Relaxed structures from a DFT study of Mo at the Σ3 (112)[1-10] symmetric tilt grain boundary in fcc Rh

They can include metastable forms and reference structures, such as a clean host or a free molecule. Learned potentials proposed many of the starting structures, and made any amorphous part.

A periodic cell (MoRh127), relaxed in r2SCAN with the first 24 atoms held:
128
Lattice="5.3749 6.5829 0 -5.3749 6.5829 0 0 0 25.2378" pbc="T T T"
Rh 0.672 1.58 0.533
Rh -2.016 8.163 0.533
Rh 0.672 8.163 0.533
Rh 3.359 8.163 0.533
Rh -3.359 6.036 1.347
Rh -0.672 6.036 1.347
Rh 2.016 6.036 1.347
Rh 4.703 6.036 1.347
Rh -2.016 3.812 1.971
Rh 0.672 3.812 1.971
Rh -2.016 10.395 1.971
Rh 0.672 10.395 1.971
Rh -4.703 7.104 23.267
Rh -2.016 7.104 23.267
Rh 0.672 7.104 23.267
Rh 3.359 7.104 23.267
Rh -0.672 2.744 23.891
Rh 2.016 2.744 23.891
Rh -0.672 9.327 23.891
Rh 2.016 9.327 23.891
Rh -2.016 4.871 24.705
Rh 0.672 4.871 24.705
Rh 3.359 4.871 24.705
Rh 0.672 11.454 24.705
Rh -0.672 1.643 2.814
Rh -3.359 8.227 2.815
Rh -0.672 8.227 2.815
Rh 2.015 8.226 2.814
Rh -4.705 6.019 3.642
Rh -2.016 6.022 3.641
Rh 0.673 6.019 3.642
Rh 3.359 6.019 3.642
Rh -0.674 3.832 4.331
Rh 2.016 3.831 4.335
Rh -0.675 10.414 4.335
Rh 2.016 10.414 4.331
Rh 0.672 1.642 5.147
Rh 0.67 8.225 5.147
Rh -2.016 8.23 5.152
Rh 3.359 8.228 5.151
Rh -3.361 6.037 5.949
Rh -0.673 6.037 5.949
Rh 2.013 6.034 5.953
Rh 4.701 6.034 5.953
Rh 0.664 3.833 6.646
Rh 0.68 10.416 6.646
Rh -2.016 3.83 6.667
Rh -2.015 10.418 6.678
Rh -0.669 1.64 7.47
Rh -3.359 8.227 7.468
Rh -0.675 8.227 7.469
Rh 2.01 8.222 7.47
Rh -4.703 6.034 8.282
Rh -2.016 6.011 8.268
Rh 0.671 6.034 8.282
Rh 3.359 6.033 8.282
Rh -0.668 3.843 8.975
Rh 2.03 3.855 9.017
Rh -0.69 10.438 9.017
Rh 2.007 10.426 8.975
Rh 0.677 1.65 9.795
Rh -2.017 8.236 9.805
Rh 0.664 8.233 9.795
Rh 3.357 8.221 9.807
Rh -3.359 6.044 10.628
Rh -0.674 6.044 10.628
Rh 4.695 6.05 10.649
Rh 2.022 6.05 10.65
Rh -2.017 3.828 11.278
Rh 0.672 3.825 11.284
Mo -2.016 10.377 11.31
Rh 0.669 10.408 11.284
Rh -0.677 1.702 12.087
Rh -3.371 8.271 12.072
Rh -0.666 8.271 12.072
Rh 2.016 8.285 12.087
Rh 2.038 5.002 13.147
Rh -0.7 11.585 13.147
Rh -3.37 5.005 13.151
Rh -0.667 5.004 13.151
Rh -4.702 7.137 13.981
Rh -2.017 7.126 13.963
Rh 0.668 7.136 13.981
Rh 3.358 7.128 13.971
Rh -0.674 2.774 14.591
Rh 2.018 2.77 14.592
Rh -0.678 9.353 14.592
Rh 2.013 9.357 14.592
Rh -2.017 4.938 15.431
Rh 0.664 4.94 15.443
Rh 3.357 4.935 15.438
Rh 0.676 11.523 15.443
Rh -3.359 7.146 16.268
Rh -0.675 7.145 16.268
Rh 2.013 7.144 16.269
Rh 4.703 7.144 16.269
Rh 0.672 2.75 16.955
Rh -2.017 2.75 16.954
Rh -2.017 9.334 16.957
Rh 0.669 9.332 16.955
Rh -3.361 4.936 17.771
Rh -0.674 4.936 17.771
Rh 2.014 4.937 17.772
Rh -0.673 11.52 17.772
Rh -4.703 7.126 18.577
Rh -2.016 7.129 18.577
Rh 0.671 7.126 18.577
Rh 3.359 7.127 18.573
Rh -0.673 2.746 19.286
Rh 2.014 2.747 19.286
Rh -0.673 9.33 19.286
Rh 2.014 9.329 19.286
Rh -2.016 4.937 20.086
Rh 0.671 4.937 20.091
Rh 3.359 4.938 20.091
Rh 0.672 11.52 20.091
Rh -3.36 7.125 20.904
Rh -0.672 7.125 20.904
Rh 2.016 7.125 20.904
Rh 4.702 7.125 20.904
Rh -2.016 2.73 21.595
Rh 0.671 2.729 21.595
Rh -2.016 9.313 21.595
Rh 0.672 9.312 21.595
Rh -3.359 4.936 22.423
Rh -0.672 4.936 22.423
Rh 2.015 4.936 22.424
Rh -0.671 11.519 22.424

A periodic cell (MoRh127), relaxed in r2SCAN with the first 24 atoms held:
128
Lattice="5.3749 6.5829 0 -5.3749 6.5829 0 0 0 25.2378" pbc="T T T"
Rh 0.672 1.58 0.533
Rh -2.016 8.163 0.533
Rh 0.672 8.163 0.533
Rh 3.359 8.163 0.533
Rh -3.359 6.036 1.347
Rh -0.672 6.036 1.347
Rh 2.016 6.036 1.347
Rh 4.703 6.036 1.347
Rh -2.016 3.812 1.971
Rh 0.672 3.812 1.971
Rh -2.016 10.395 1.971
Rh 0.672 10.395 1.971
Rh -4.703 7.104 23.267
Rh -2.016 7.104 23.267
Rh 0.672 7.104 23.267
Rh 3.359 7.104 23.267
Rh -0.672 2.744 23.891
Rh 2.016 2.744 23.891
Rh -0.672 9.327 23.891
Rh 2.016 9.327 23.891
Rh -2.016 4.871 24.705
Rh 0.672 4.871 24.705
Rh 3.359 4.871 24.705
Rh 0.672 11.454 24.705
Rh -0.673 1.645 2.812
Rh -3.359 8.229 2.814
Rh -0.673 8.229 2.814
Rh 2.016 8.227 2.812
Rh -4.702 6.021 3.644
Rh -2.016 6.025 3.647
Rh 0.67 6.021 3.645
Rh 3.359 6.025 3.649
Rh -0.674 3.836 4.332
Rh 2.014 3.833 4.338
Rh -0.673 10.417 4.337
Rh 2.016 10.419 4.332
Rh 0.664 1.649 5.132
Rh 0.678 8.232 5.133
Rh 3.358 8.228 5.149
Rh -2.016 8.231 5.152
Rh -3.358 6.042 5.957
Rh -0.677 6.041 5.957
Rh 2.009 6.041 5.96
Rh 4.705 6.041 5.96
Rh -2.016 3.819 6.657
Rh 0.67 3.84 6.665
Rh -2.016 10.415 6.667
Rh 0.674 10.423 6.665
Rh -0.671 1.649 7.472
Rh -3.351 8.231 7.487
Rh -0.684 8.232 7.486
Rh 2.011 8.232 7.473
Rh 3.359 6.046 8.293
Rh -4.694 6.061 8.28
Rh -2.016 6.063 8.307
Rh 0.662 6.061 8.281
Rh 2.021 3.843 8.976
Rh -0.672 3.86 8.972
Rh -0.68 10.425 8.976
Rh 2.013 10.442 8.972
Rh 0.69 1.653 9.808
Rh 0.65 8.237 9.809
Rh 3.357 8.236 9.808
Mo -2.017 8.226 9.85
Rh -3.354 6.081 10.647
Rh -0.681 6.081 10.646
Rh 2.007 6.073 10.647
Rh 4.709 6.074 10.648
Rh -2.017 10.449 11.247
Rh -2.018 3.84 11.261
Rh 0.677 3.83 11.272
Rh 0.663 10.414 11.272
Rh -0.674 1.721 12.091
Rh -3.365 8.336 12.1
Rh -0.67 8.336 12.1
Rh 2.014 8.303 12.091
Rh -3.361 4.988 13.15
Rh -0.676 4.988 13.15
Rh 2.012 4.983 13.156
Rh -0.675 11.566 13.156
Rh -4.709 7.109 13.963
Rh -2.017 7.12 13.951
Rh 0.675 7.11 13.963
Rh 3.357 7.112 13.957
Rh -0.674 2.756 14.593
Rh 2.012 2.757 14.611
Rh -0.674 9.34 14.612
Rh 2.013 9.339 14.593
Rh -2.018 4.927 15.434
Rh 0.665 4.921 15.44
Rh 3.357 4.924 15.437
Rh 0.674 11.504 15.44
Rh -3.361 7.133 16.258
Rh -0.675 7.133 16.258
Rh 2.013 7.132 16.259
Rh 4.701 7.132 16.259
Rh -2.017 2.738 16.957
Rh 0.669 2.737 16.959
Rh -2.018 9.321 16.967
Rh 0.671 9.32 16.959
Rh -3.361 4.928 17.769
Rh -0.674 4.928 17.769
Rh 2.013 4.928 17.771
Rh -0.673 11.511 17.77
Rh -4.704 7.119 18.57
Rh -2.017 7.119 18.571
Rh 0.671 7.12 18.57
Rh 3.358 7.119 18.569
Rh -0.674 2.74 19.287
Rh 2.013 2.739 19.288
Rh -0.673 9.322 19.288
Rh 2.015 9.322 19.287
Rh -2.016 4.931 20.088
Rh 0.671 4.931 20.09
Rh 3.358 4.932 20.089
Rh 0.672 11.514 20.09
Rh -3.36 7.12 20.902
Rh -0.673 7.12 20.902
Rh 2.015 7.12 20.901
Rh 4.703 7.12 20.901
Rh -2.016 2.726 21.596
Rh 0.671 2.726 21.596
Rh -2.016 9.309 21.595
Rh 0.672 9.309 21.596
Rh -3.36 4.935 22.423
Rh -0.672 4.935 22.423
Rh 2.015 4.935 22.422
Rh -0.672 11.518 22.423

A periodic cell (MoRh127), relaxed in r2SCAN with the first 24 atoms held:
128
Lattice="5.3749 6.5829 0 -5.3749 6.5829 0 0 0 25.2378" pbc="T T T"
Rh 0.672 1.58 0.533
Rh -2.016 8.163 0.533
Rh 0.672 8.163 0.533
Rh 3.359 8.163 0.533
Rh -3.359 6.036 1.347
Rh -0.672 6.036 1.347
Rh 2.016 6.036 1.347
Rh 4.703 6.036 1.347
Rh -2.016 3.812 1.971
Rh 0.672 3.812 1.971
Rh -2.016 10.395 1.971
Rh 0.672 10.395 1.971
Rh -4.703 7.104 23.267
Rh -2.016 7.104 23.267
Rh 0.672 7.104 23.267
Rh 3.359 7.104 23.267
Rh -0.672 2.744 23.891
Rh 2.016 2.744 23.891
Rh -0.672 9.327 23.891
Rh 2.016 9.327 23.891
Rh -2.016 4.871 24.705
Rh 0.672 4.871 24.705
Rh 3.359 4.871 24.705
Rh 0.672 11.454 24.705
Rh -0.672 1.647 2.819
Rh -3.358 8.223 2.815
Rh -0.672 8.23 2.819
Rh 2.014 8.223 2.815
Rh -4.702 6.017 3.646
Rh -2.015 6.02 3.644
Rh 0.671 6.02 3.644
Rh 3.358 6.017 3.647
Rh -0.673 3.829 4.342
Rh 2.004 3.828 4.316
Rh -0.673 10.414 4.341
Rh 2.025 10.411 4.316
Rh 0.675 1.641 5.153
Rh -2.014 8.226 5.152
Rh 0.668 8.226 5.152
Rh 3.355 8.224 5.154
Rh -0.674 6.012 5.945
Rh -3.359 6.034 5.958
Rh 2.011 6.034 5.958
Rh 4.701 6.029 5.951
Rh -2.02 3.827 6.672
Rh 0.675 3.827 6.672
Rh -2.004 10.416 6.686
Rh 0.659 10.416 6.685
Rh -0.673 1.635 7.474
Rh -3.351 8.234 7.463
Rh -0.673 8.238 7.485
Rh 2.004 8.235 7.463
Rh -4.713 6.015 8.296
Rh -2.02 6.027 8.285
Rh 0.675 6.027 8.286
Rh 3.368 6.015 8.296
Rh -0.674 3.838 8.983
Rh 2.03 3.837 8.984
Mo -0.674 10.432 8.996
Rh 1.998 10.42 8.985
Rh 0.672 1.628 9.805
Rh -2.011 8.22 9.798
Rh 0.663 8.219 9.797
Rh 3.356 8.21 9.804
Rh -0.674 6.037 10.636
Rh 4.701 6.035 10.643
Rh -3.376 6.027 10.658
Rh 2.028 6.026 10.657
Rh -2.02 3.818 11.282
Rh 0.673 3.818 11.282
Rh -2.006 10.381 11.285
Rh 0.659 10.38 11.284
Rh -0.674 1.715 12.099
Rh -3.37 8.266 12.085
Rh -0.674 8.265 12.084
Rh 2.022 8.266 12.084
Rh -3.358 5.014 13.157
Rh -0.675 5.006 13.151
Rh 2.008 5.015 13.157
Rh -0.675 11.586 13.157
Rh -4.708 7.127 13.974
Rh -2.018 7.13 13.972
Rh 0.671 7.13 13.972
Rh 3.361 7.127 13.974
Rh -0.674 2.773 14.595
Rh 2.013 2.772 14.588
Rh -0.675 9.351 14.587
Rh 2.013 9.354 14.589
Rh -2.018 4.939 15.435
Rh 0.67 4.939 15.435
Rh 3.356 4.936 15.437
Rh 0.671 11.519 15.436
Rh -3.361 7.145 16.267
Rh -0.674 7.145 16.267
Rh 2.014 7.145 16.267
Rh 4.701 7.144 16.267
Rh -2.017 2.75 16.955
Rh 0.67 2.75 16.955
Rh -2.018 9.332 16.955
Rh 0.67 9.332 16.955
Rh -3.361 4.937 17.769
Rh -0.673 4.937 17.77
Rh 2.014 4.937 17.769
Rh -0.674 11.52 17.77
Rh -4.704 7.127 18.575
Rh -2.017 7.127 18.575
Rh 0.671 7.127 18.575
Rh 3.359 7.127 18.575
Rh -0.673 2.748 19.285
Rh 2.014 2.747 19.285
Rh -0.674 9.33 19.284
Rh 2.014 9.33 19.285
Rh -2.016 4.938 20.09
Rh 0.672 4.937 20.09
Rh 3.359 4.937 20.09
Rh 0.671 11.52 20.09
Rh -3.36 7.125 20.904
Rh -0.672 7.125 20.904
Rh 2.015 7.125 20.904
Rh 4.702 7.125 20.903
Rh -2.016 2.73 21.594
Rh 0.671 2.73 21.594
Rh -2.016 9.313 21.594
Rh 0.671 9.313 21.595
Rh -3.359 4.936 22.423
Rh -0.672 4.936 22.423
Rh 2.016 4.936 22.423
Rh -0.672 11.519 22.423

A periodic cell (MoRh127), relaxed in r2SCAN with the first 24 atoms held:
128
Lattice="5.3749 6.5829 0 -5.3749 6.5829 0 0 0 25.2378" pbc="T T T"
Rh 0.672 1.58 0.533
Rh -2.016 8.163 0.533
Rh 0.672 8.163 0.533
Rh 3.359 8.163 0.533
Rh -3.359 6.036 1.347
Rh -0.672 6.036 1.347
Rh 2.016 6.036 1.347
Rh 4.703 6.036 1.347
Rh -2.016 3.812 1.971
Rh 0.672 3.812 1.971
Rh -2.016 10.395 1.971
Rh 0.672 10.395 1.971
Rh -4.703 7.104 23.267
Rh -2.016 7.104 23.267
Rh 0.672 7.104 23.267
Rh 3.359 7.104 23.267
Rh -0.672 2.744 23.891
Rh 2.016 2.744 23.891
Rh -0.672 9.327 23.891
Rh 2.016 9.327 23.891
Rh -2.016 4.871 24.705
Rh 0.672 4.871 24.705
Rh 3.359 4.871 24.705
Rh 0.672 11.454 24.705
Rh -0.672 1.644 2.82
Rh -3.36 8.226 2.813
Rh -0.672 8.226 2.813
Rh 2.016 8.226 2.814
Rh -4.704 6.019 3.645
Rh -2.015 6.02 3.643
Rh 0.671 6.02 3.644
Rh 3.359 6.019 3.645
Rh -0.673 3.834 4.334
Rh 2.015 3.831 4.333
Rh -0.673 10.413 4.334
Rh 2.013 10.414 4.333
Rh 0.671 1.643 5.144
Rh -2.015 8.228 5.146
Rh 0.67 8.228 5.146
Rh 3.358 8.226 5.144
Rh -3.36 6.034 5.953
Rh -0.674 6.038 5.957
Rh 2.013 6.034 5.954
Rh 4.701 6.036 5.959
Rh -2.015 3.834 6.661
Rh 0.671 3.834 6.661
Rh -2.016 10.414 6.669
Rh 0.672 10.413 6.669
Rh -3.372 8.226 7.448
Rh 2.025 8.226 7.449
Rh -0.674 1.637 7.467
Rh -0.674 8.224 7.469
Rh -4.698 6.037 8.29
Rh -2.012 6.039 8.287
Rh 0.667 6.038 8.287
Rh 3.353 6.037 8.29
Rh -0.674 3.829 8.962
Rh 2.011 3.85 8.976
Rh -0.674 10.429 8.975
Rh 2.016 10.433 8.975
Rh 0.674 1.646 9.803
Rh -2.008 8.222 9.819
Rh 0.661 8.222 9.818
Rh 3.354 8.229 9.803
Rh -3.348 6.083 10.649
Rh 2.002 6.082 10.65
Rh 4.701 6.062 10.646
Rh -0.674 6.084 10.683
Rh -2.017 3.839 11.264
Rh 0.669 3.839 11.265
Rh -2.001 10.403 11.279
Rh 0.653 10.403 11.279
Rh -0.674 1.712 12.088
Rh -3.352 8.3 12.091
Mo -0.674 8.306 12.09
Rh 2.003 8.301 12.092
Rh -3.367 4.992 13.152
Rh -0.675 4.993 13.152
Rh 2.016 4.992 13.151
Rh -0.675 11.587 13.158
Rh -2.019 7.119 13.945
Rh 0.672 7.118 13.945
Rh -4.7 7.122 13.963
Rh 3.352 7.122 13.963
Rh -0.674 2.761 14.589
Rh 2.013 2.763 14.598
Rh 2.013 9.345 14.598
Rh -0.674 9.358 14.588
Rh -2.015 4.929 15.437
Rh 0.666 4.929 15.438
Rh 3.356 4.93 15.439
Rh 0.67 11.512 15.439
Rh -3.364 7.14 16.274
Rh -0.674 7.142 16.253
Rh 2.016 7.14 16.275
Rh 4.701 7.136 16.262
Rh -2.016 2.743 16.955
Rh 0.669 2.743 16.956
Rh -2.021 9.321 16.964
Rh 0.674 9.321 16.964
Rh -3.36 4.931 17.771
Rh -0.674 4.934 17.767
Rh 2.012 4.931 17.771
Rh -0.674 11.513 17.77
Rh -4.704 7.123 18.573
Rh -2.015 7.123 18.574
Rh 0.669 7.123 18.575
Rh 3.358 7.123 18.573
Rh -0.674 2.744 19.287
Rh 2.013 2.743 19.29
Rh -0.674 9.326 19.289
Rh 2.015 9.326 19.29
Rh -2.016 4.934 20.09
Rh 0.67 4.934 20.09
Rh 3.358 4.934 20.09
Rh 0.671 11.517 20.09
Rh -3.361 7.121 20.904
Rh -0.673 7.122 20.904
Rh 2.015 7.121 20.904
Rh 4.702 7.122 20.896
Rh -2.016 2.727 21.595
Rh 0.671 2.727 21.596
Rh -2.016 9.31 21.596
Rh 0.671 9.31 21.597
Rh -3.36 4.935 22.424
Rh -0.672 4.935 22.423
Rh 2.016 4.935 22.424
Rh -0.672 11.519 22.423

A periodic cell (MoRh127), relaxed in r2SCAN with the first 24 atoms held:
128
Lattice="5.3749 6.5829 0 -5.3749 6.5829 0 0 0 25.2378" pbc="T T T"
Rh 0.672 1.58 0.533
Rh -2.016 8.163 0.533
Rh 0.672 8.163 0.533
Rh 3.359 8.163 0.533
Rh -3.359 6.036 1.347
Rh -0.672 6.036 1.347
Rh 2.016 6.036 1.347
Rh 4.703 6.036 1.347
Rh -2.016 3.812 1.971
Rh 0.672 3.812 1.971
Rh -2.016 10.395 1.971
Rh 0.672 10.395 1.971
Rh -4.703 7.104 23.267
Rh -2.016 7.104 23.267
Rh 0.672 7.104 23.267
Rh 3.359 7.104 23.267
Rh -0.672 2.744 23.891
Rh 2.016 2.744 23.891
Rh -0.672 9.327 23.891
Rh 2.016 9.327 23.891
Rh -2.016 4.871 24.705
Rh 0.672 4.871 24.705
Rh 3.359 4.871 24.705
Rh 0.672 11.454 24.705
Rh -0.672 1.646 2.814
Rh -3.361 8.23 2.815
Rh -0.672 8.232 2.812
Rh 2.018 8.23 2.815
Rh -4.706 6.025 3.643
Rh -2.015 6.026 3.638
Rh 0.67 6.025 3.637
Rh 3.362 6.025 3.643
Rh -0.673 3.836 4.336
Rh 2.016 3.837 4.335
Rh -0.673 10.422 4.338
Rh 2.012 10.419 4.335
Rh -2.016 8.236 5.148
Rh 0.671 8.236 5.147
Rh 0.672 1.65 5.152
Rh 3.358 8.232 5.152
Rh -3.348 6.044 5.931
Rh -0.673 6.044 5.95
Rh 2.001 6.044 5.93
Rh 4.701 6.046 5.96
Rh -2.018 3.841 6.665
Rh 0.675 3.841 6.665
Rh -2.014 10.429 6.665
Rh 0.67 10.429 6.665
Rh -0.673 1.651 7.473
Rh -3.361 8.234 7.474
Rh -0.673 8.219 7.465
Rh 2.015 8.233 7.474
Rh -4.723 6.054 8.316
Rh -2.022 6.051 8.278
Rh 0.677 6.052 8.278
Rh 3.379 6.053 8.316
Rh -0.674 3.869 8.971
Rh 2.024 3.879 8.964
Rh -0.673 10.446 8.978
Rh 2.005 10.462 8.965
Rh 0.667 1.65 9.81
Rh -2.02 8.236 9.805
Rh 0.672 8.237 9.805
Rh 3.361 8.233 9.81
Rh -3.387 6.062 10.651
Rh -0.673 6.071 10.652
Rh 2.041 6.061 10.652
Mo 4.702 6.112 10.669
Rh -2.023 3.848 11.259
Rh 0.676 3.849 11.258
Rh -2.015 10.426 11.258
Rh 0.667 10.425 11.258
Rh -0.674 1.734 12.096
Rh -3.372 8.29 12.097
Rh -0.674 8.301 12.085
Rh 2.024 8.29 12.097
Rh -3.367 4.978 13.157
Rh -0.675 4.978 13.154
Rh 2.017 4.978 13.157
Rh -0.675 11.566 13.154
Rh -4.702 7.106 13.958
Rh -2.015 7.11 13.959
Rh 0.668 7.11 13.959
Rh 3.355 7.106 13.957
Rh -0.674 2.749 14.61
Rh 2.016 2.75 14.601
Rh -0.674 9.325 14.605
Rh 2.011 9.333 14.601
Rh -2.019 4.919 15.434
Rh 0.671 4.92 15.434
Rh 3.358 4.918 15.439
Rh 0.668 11.5 15.439
Rh -3.361 7.128 16.262
Rh -0.673 7.125 16.261
Rh 2.014 7.128 16.262
Rh 4.702 7.128 16.254
Rh -2.018 2.734 16.961
Rh 0.671 2.734 16.961
Rh -2.016 9.316 16.961
Rh 0.669 9.316 16.961
Rh -3.36 4.924 17.772
Rh -0.674 4.925 17.769
Rh 2.013 4.924 17.771
Rh -0.674 11.507 17.772
Rh -4.704 7.115 18.571
Rh -2.016 7.116 18.572
Rh 0.671 7.116 18.572
Rh 3.359 7.115 18.571
Rh -0.673 2.737 19.288
Rh 2.014 2.736 19.288
Rh -0.673 9.319 19.289
Rh 2.014 9.319 19.288
Rh -2.016 4.929 20.089
Rh 0.671 4.929 20.089
Rh 3.359 4.93 20.09
Rh 0.671 11.512 20.091
Rh -3.36 7.118 20.902
Rh -0.672 7.119 20.902
Rh 2.015 7.119 20.902
Rh 4.702 7.119 20.901
Rh -2.016 2.724 21.596
Rh 0.671 2.724 21.596
Rh -2.016 9.307 21.596
Rh 0.671 9.307 21.596
Rh -3.359 4.933 22.423
Rh -0.672 4.933 22.423
Rh 2.015 4.933 22.423
Rh -0.672 11.517 22.423

A slab (MoRh127), relaxed in r2SCAN with the first 24 atoms held:
128
Lattice="5.3749 6.5829 0 -5.3749 6.5829 0 0 0 36.99" pbc="T T F"
Rh -4.706 7.118 16.522
Rh -2.018 7.118 16.522
Rh 0.669 7.118 16.522
Rh 3.356 7.118 16.522
Rh -0.675 2.756 17.149
Rh 2.013 2.756 17.149
Rh -0.675 9.339 17.149
Rh 2.013 9.339 17.149
Rh -2.019 4.884 17.958
Rh 0.669 4.884 17.958
Rh 3.357 4.884 17.958
Rh 0.669 11.467 17.958
Rh 0.669 1.593 19.028
Rh -2.018 8.175 19.028
Rh 0.669 8.175 19.028
Rh 3.356 8.175 19.028
Rh -3.362 6.047 19.837
Rh -0.675 6.047 19.837
Rh 2.013 6.048 19.837
Rh 4.7 6.047 19.837
Rh -2.019 3.826 20.464
Rh 0.669 3.826 20.464
Rh -2.018 10.409 20.464
Rh 0.669 10.409 20.464
Rh -3.363 5.003 6.497
Rh -0.675 5.003 6.497
Rh 2.012 5.003 6.497
Rh -0.675 11.586 6.497
Rh -4.708 7.145 7.215
Rh -2.021 7.145 7.215
Rh 0.667 7.145 7.215
Rh 3.354 7.145 7.215
Rh -0.676 2.736 7.86
Rh 2.012 2.736 7.86
Rh -0.676 9.319 7.86
Rh 2.012 9.319 7.86
Rh -2.019 4.94 8.713
Rh 0.668 4.94 8.714
Rh 3.356 4.94 8.714
Rh 0.668 11.523 8.714
Rh -3.364 7.163 9.509
Rh -0.676 7.163 9.509
Rh 2.011 7.163 9.509
Rh 4.699 7.163 9.509
Rh -2.019 2.761 10.22
Rh 0.669 2.761 10.22
Rh -2.019 9.344 10.22
Rh 0.669 9.344 10.22
Rh -3.362 4.942 11.012
Rh -0.675 4.942 11.012
Rh 2.013 4.942 11.012
Rh -0.675 11.525 11.012
Rh -4.706 7.134 11.808
Rh -2.019 7.134 11.808
Rh 0.669 7.135 11.808
Rh 3.356 7.135 11.808
Rh -0.675 2.757 12.543
Rh 2.013 2.757 12.543
Rh -0.675 9.34 12.543
Rh 2.013 9.34 12.543
Rh -2.019 4.953 13.348
Rh 0.669 4.953 13.348
Rh 3.356 4.953 13.348
Rh 0.669 11.536 13.348
Rh -3.363 7.14 14.149
Rh -0.675 7.14 14.149
Rh 2.013 7.14 14.149
Rh 4.7 7.14 14.149
Rh -2.018 2.742 14.848
Rh 0.669 2.742 14.849
Rh -2.019 9.325 14.848
Rh 0.669 9.325 14.849
Rh -3.362 4.951 15.678
Rh -0.675 4.951 15.678
Rh 2.013 4.951 15.678
Rh -0.675 11.534 15.678
Rh -0.675 1.659 21.307
Rh -3.362 8.243 21.305
Rh -0.676 8.242 21.305
Rh 2.013 8.242 21.307
Rh -4.704 6.031 22.136
Rh -2.019 6.036 22.139
Rh 0.667 6.031 22.136
Rh 3.356 6.036 22.142
Rh -0.675 3.85 22.839
Rh 2.012 3.847 22.839
Rh -0.674 10.43 22.839
Rh 2.013 10.433 22.839
Rh 0.662 1.662 23.621
Rh -2.019 8.243 23.642
Rh 0.675 8.245 23.621
Rh 3.356 8.242 23.644
Rh -3.359 6.049 24.446
Rh -0.677 6.048 24.446
Rh 2.009 6.047 24.448
Rh 4.704 6.047 24.448
Rh -2.018 3.826 25.17
Rh 0.669 3.843 25.185
Rh -2.019 10.419 25.179
Rh 0.669 10.426 25.185
Rh -0.673 1.65 25.98
Rh -3.353 8.237 25.979
Rh -0.684 8.236 25.978
Rh 2.01 8.233 25.981
Rh -4.694 6.066 26.759
Rh -2.019 6.075 26.788
Rh 0.657 6.066 26.759
Rh 3.356 6.053 26.769
Rh 2.025 3.848 27.492
Rh -0.672 3.872 27.477
Rh -0.689 10.431 27.492
Rh 2.008 10.454 27.478
Rh 0.699 1.644 28.277
Rh 0.638 8.227 28.278
Rh 3.356 8.238 28.276
Mo -2.019 8.265 28.351
Rh -3.357 6.03 29.103
Rh -0.683 6.03 29.104
Rh 1.997 6.03 29.109
Rh 4.713 6.031 29.108
Rh 0.683 3.83 29.793
Rh -2.02 3.853 29.759
Rh -2.02 10.449 29.803
Rh 0.651 10.414 29.794
Rh -0.691 1.706 30.487
Rh -3.356 8.294 30.514
Rh -0.682 8.294 30.515
Rh 2.029 8.29 30.485
